Relaxed surfaces of Mn2CuGa (I4/mmm)

Miller indices refer to the conventional cell with roughly a = 4.0 Å, c = 6.7 Å. A slab's termination, or an adsorbate's site, needn't be the most stable one. Unless it was free, the lattice is the bulk crystal's, which may come from another functional.

A (112) slab (5 Cu, 5 Ga and 10 Mn atoms), relaxed in r2SCAN:
20
Lattice="4.404 0 0 0 5.7096 0 0 0 22.9751" pbc="T T F"
Ga 4.288 2.855 6.97
Mn 2.104 1.433 7.117
Mn 2.104 4.277 7.117
Cu 4.301 0 7.212
Ga 2.688 0 9.298
Mn 0.481 1.449 9.296
Cu 2.691 2.855 9.287
Mn 0.481 4.261 9.295
Cu 0.703 0 11.488
Mn 2.905 1.432 11.488
Ga 0.703 2.855 11.488
Mn 2.905 4.278 11.488
Ga 3.122 0 13.678
Mn 0.924 1.449 13.679
Cu 3.119 2.855 13.688
Mn 0.924 4.261 13.68
Cu 1.509 0 15.763
Mn 3.706 1.433 15.858
Mn 3.706 4.277 15.858
Ga 1.521 2.855 16.005

A (100) slab (6 Cu, 6 Ga and 12 Mn atoms), relaxed in r2SCAN:
24
Lattice="4.0373 0 0 0 6.7067 0 0 0 24.3733" pbc="T T F"
Ga 0 3.354 7.006
Mn 2.019 1.675 7.066
Mn 2.019 5.032 7.066
Cu 0 -0.001 7.336
Ga 2.019 0 9.149
Cu 2.019 3.354 9.073
Mn 0 1.734 9.177
Mn 0 4.972 9.178
Mn 2.019 1.709 11.145
Mn 2.019 4.998 11.145
Cu 0 0 11.175
Ga 0 3.353 11.245
Ga 2.019 0 13.128
Mn 0 1.644 13.228
Cu 2.019 3.353 13.198
Mn 0 5.062 13.228
Mn 2.019 1.619 15.196
Ga 0 3.353 15.224
Mn 2.019 5.088 15.196
Cu 0 0 15.301
Cu 2.019 3.353 17.037
Mn 0 1.678 17.308
Mn 0 5.029 17.307
Ga 2.019 0 17.367

A (001) slab (4 Cu, 4 Ga and 8 Mn atoms), relaxed in r2SCAN with the first 8 atoms held:
16
Lattice="4.0373 0 0 0 4.0373 0 0 0 26.0168" pbc="T T F"
Mn 2.019 0 10.493
Mn 0 2.019 10.493
Cu 0 0 12.17
Ga 2.019 2.019 12.17
Mn 2.019 0 13.847
Mn 0 2.019 13.847
Ga 0 0 15.523
Cu 2.019 2.019 15.523
Mn 2.019 0 7.059
Mn 0 2.019 7.06
Cu 2.019 2.019 8.749
Ga 0 0 8.804
Mn 2.019 0 17.191
Mn 0 2.019 17.191
Cu 0 0 18.8
Ga 2.019 2.019 18.876

A (101) slab (8 Cu, 8 Ga and 16 Mn atoms), relaxed in r2SCAN:
32
Lattice="4.0373 0 0 0 7.8282 0 0 0 28.1158" pbc="T T F"
Cu 0 7.805 7.459
Mn 2.019 1.51 8.015
Mn 0 5.275 8.08
Ga 2.019 6.808 8.607
Ga 0 2.827 8.826
Mn 2.019 4.338 9.614
Mn 0 0.395 9.848
Cu 2.019 1.905 10.576
Cu 0 5.718 10.664
Mn 2.019 7.212 11.372
Mn 0 3.256 11.474
Ga 2.019 4.731 12.261
Ga 0 0.774 12.401
Mn 2.019 2.254 13.159
Mn 0 6.121 13.236
Cu 2.019 7.6 14.018
Cu 0 3.642 14.098
Mn 2.019 5.12 14.88
Mn 0 1.16 14.957
Ga 2.019 2.64 15.715
Ga 0 6.511 15.854
Mn 2.019 0.157 16.642
Mn 0 4.029 16.743
Cu 0 1.508 17.54
Cu 2.019 5.524 17.452
Mn 2.019 3.018 18.268
Mn 0 6.903 18.502
Ga 2.019 0.586 19.29
Ga 0 4.434 19.509
Mn 2.019 5.966 20.036
Mn 0 1.904 20.1
Cu 2.019 3.437 20.657
